Relaxed crystal structures

Ti3AuSb5 (P4/mmm), relaxed in r2SCAN+rVV10:
{"group": "P4/mmm", "cell": {"a": 3.677, "c": 14.869}, "sites": [["Ti", "1a", 0, 0, 0], ["Ti", "2h", 0.5, 0.5, 0.2995], ["Au", "1d", 0.5, 0.5, 0.5], ["Sb", "1c", 0.5, 0.5, 0], ["Sb", "2g", 0, 0, 0.1926], ["Sb", "2g", 0, 0, 0.3929]]}

Ti3AuSb5 (P63/mcm), relaxed in r2SCAN+rVV10:
{"group": "P6_3/mcm", "cell": {"a": 8.808, "c": 5.673}, "sites": [["Ti", "6g", 0.6365, 0, 0.25], ["Au", "2b", 0, 0, 0], ["Sb", "6g", 0.293, 0, 0.25], ["Sb", "4d", "1/3", "2/3", 0]]}

Ti3AuSb5 (P4/mbm), relaxed in r2SCAN+rVV10:
{"group": "P4/mbm", "cell": {"a": 6.624, "c": 17.277}, "sites": [["Ti", "4e", 0, 0, 0.0837], ["Ti", "4e", 0, 0, 0.2493], ["Ti", "4e", 0, 0, 0.4162], ["Au", "4g", 0.1496, 0.6496, 0], ["Sb", "8k", 0.3479, 0.8479, 0.16], ["Sb", "8k", 0.1523, 0.6523, 0.3312], ["Sb", "4h", 0.3479, 0.8479, 0.5]]}

Ti3AuSb5 (Pmmn), relaxed in r2SCAN+rVV10:
{"group": "Pmmn", "origin": 1, "cell": {"a": 11.716, "b": 3.889, "c": 8.326}, "sites": [["Au", "2a", 0, 0, -0.0007], ["Sb", "4f", 0.3435, 0, -0.0017], ["Ti", "2b", 0, 0.5, 0.2744], ["Ti", "4f", 0.1731, 0, 0.7383], ["Sb", "2b", 0, 0.5, 0.6259], ["Sb", "4f", 0.1647, 0, 0.3865]]}

Ti3AuSb5 (P-1), relaxed in r2SCAN+rVV10:
{"group": "P-1", "cell": {"a": 5.788, "b": 5.537, "c": 55.026, "alpha": 87.82, "beta": 90.17, "gamma": 58.51}, "sites": [["Ti", "2i", 0.25, 0, 0], ["Ti", "2i", 0.2757, 0.9537, 0.0858], ["Ti", "2i", 0.7757, 0.9536, 0.0858], ["Ti", "2i", 0.3014, 0.9072, 0.1715], ["Ti", "2i", 0.8014, 0.9073, 0.1715], ["Ti", "2i", 0.3267, 0.861, 0.2573], ["Ti", "2i", 0.8269, 0.8606, 0.2573], ["Ti", "2i", 0.3507, 0.8137, 0.3429], ["Ti", "2i", 0.85, 0.8152, 0.3429], ["Ti", "2i", 0.3623, 0.7759, 0.4269], ["Ti", "2i", 0.8737, 0.7608, 0.4277], ["Ti", "2i", 0.1275, 0.2463, 0.4825], ["Au", "2i", 0.8574, 0.2629, 0.4421], ["Au", "2i", 0.1234, 0.736, 0.4701], ["Au", "2i", 0.6173, 0.7685, 0.4688], ["Au", "2i", 0.6194, 0.2393, 0.4868], ["Sb", "2i", 0.255, 0.4909, 0.0168], ["Sb", "2i", 0.2707, 0.4627, 0.0689], ["Sb", "2i", 0.7807, 0.4445, 0.1026], ["Sb", "2i", 0.7964, 0.4163, 0.1547], ["Sb", "2i", 0.3064, 0.3981, 0.1884], ["Sb", "2i", 0.322, 0.3699, 0.2405], ["Sb", "2i", 0.8314, 0.3517, 0.2742], ["Sb", "2i", 0.8462, 0.3235, 0.3264], ["Sb", "2i", 0.3549, 0.3046, 0.3611], ["Sb", "2i", 0.3768, 0.2741, 0.4157], ["Sb", "2i", 0.9146, 0.1733, 0.0429], ["Sb", "2i", 0.6111, 0.7804, 0.0429], ["Sb", "2i", 0.4403, 0.1269, 0.1286], ["Sb", "2i", 0.1368, 0.734, 0.1286], ["Sb", "2i", 0.9659, 0.0805, 0.2144], ["Sb", "2i", 0.6624, 0.6876, 0.2144], ["Sb", "2i", 0.4906, 0.0345, 0.3001], ["Sb", "2i", 0.1875, 0.6409, 0.3001], ["Sb", "2i", 1.01, -0.0107, 0.3849], ["Sb", "2i", 0.7114, 0.5944, 0.385]]}

Ti3AuSb5 (Pnma), relaxed in r2SCAN+rVV10:
{"group": "Pnma", "cell": {"a": 21.124, "b": 3.862, "c": 9.258}, "sites": [["Ti", "4c", 0.0804, 0.75, 0.8252], ["Ti", "4c", 0.0812, 0.25, 0.3549], ["Ti", "4c", 0.2574, 0.75, 0.017], ["Au", "4c", 0.1294, 0.75, 0.1335], ["Sb", "4c", 0.0485, 0.25, 0.0505], ["Sb", "4c", 0.2102, 0.25, 0.2237], ["Sb", "4c", 0.9795, 0.75, 0.3592], ["Sb", "4c", 0.1861, 0.25, 0.8352], ["Sb", "4c", 0.1412, 0.75, 0.5355]]}

Ti3AuSb5 (P21/m), relaxed in r2SCAN+rVV10:
{"group": "P2_1/m", "cell": {"a": 10.504, "b": 3.901, "c": 9.379, "beta": 98.92}, "sites": [["Ti", "2e", 0.0042, 0.25, 0.7429], ["Ti", "2e", 0.337, 0.75, 0.145], ["Ti", "2e", 0.3262, 0.25, 0.6272], ["Au", "2e", 0.2756, 0.25, 0.9129], ["Sb", "2e", 0.0978, 0.75, 0.9632], ["Sb", "2e", 0.2006, 0.25, 0.2967], ["Sb", "2e", 0.1191, 0.75, 0.579], ["Sb", "2e", 0.4075, 0.75, 0.4389], ["Sb", "2e", 0.4506, 0.75, 0.8382]]}

Ti3AuSb5 (C2/m), relaxed in r2SCAN+rVV10:
{"group": "C2/m", "cell": {"a": 22.935, "b": 3.84, "c": 9.369, "beta": 109.6}, "sites": [["Ti", "4i", 0.3303, 0, 0.8976], ["Ti", "4i", 0.8156, 0, 0.3982], ["Ti", "4i", 0.5031, 0, 0.1591], ["Au", "4i", 0.3845, 0, 0.267], ["Sb", "4i", 0.8006, 0, 0.0914], ["Sb", "4i", 0.9743, 0, 0.3399], ["Sb", "4i", 0.2206, 0, 0.3378], ["Sb", "4i", 0.9268, 0, 0.9418], ["Sb", "4i", 0.3907, 0, 0.5806]]}

Ti3AuSb5 (P21/m), relaxed in r2SCAN+rVV10:
{"group": "P2_1/m", "cell": {"a": 11.707, "b": 3.898, "c": 9.183, "beta": 115.11}, "sites": [["Ti", "2e", 0.1644, 0.75, 0.2618], ["Ti", "2e", 0.1597, 0.25, 0.7284], ["Ti", "2e", 0.5106, 0.75, 0.2634], ["Au", "2e", 0.2516, 0.75, 0.0036], ["Sb", "2e", 0.0942, 0.25, 0.0013], ["Sb", "2e", 0.4067, 0.25, 0.0001], ["Sb", "2e", 0.9591, 0.75, 0.6212], ["Sb", "2e", 0.3782, 0.25, 0.3822], ["Sb", "2e", 0.2866, 0.75, 0.6134]]}

Ti3AuSb5 (P-421m), relaxed in r2SCAN+rVV10:
{"group": "P-42_1m", "cell": {"a": 6.716, "c": 34.44}, "sites": [["Ti", "4d", 0, 0, 0.0417], ["Ti", "4d", 0, 0, 0.1255], ["Ti", "4d", 0, 0, 0.2081], ["Ti", "4d", 0, 0, 0.2919], ["Ti", "4d", 0, 0, 0.3756], ["Ti", "4d", 0, 0, 0.4579], ["Au", "4e", 0.1838, 0.6838, 0.2492], ["Au", "4e", 0.1839, 0.6839, 0.6656], ["Sb", "4e", 0.1518, 0.6518, 0], ["Sb", "4e", 0.1535, 0.6535, 0.4173], ["Sb", "4e", 0.1534, 0.6534, 0.8338], ["Sb", "4e", 0.1507, 0.6507, 0.1689], ["Sb", "4e", 0.1508, 0.6508, 0.5854], ["Sb", "4e", 0.2422, 0.7422, 0.3301], ["Sb", "4e", 0.2425, 0.7425, 0.7463], ["Sb", "4e", 0.3476, 0.8476, 0.5002], ["Sb", "4e", 0.3478, 0.8478, 0.9165], ["Sb", "4e", 0.3478, 0.8478, 0.0838]]}
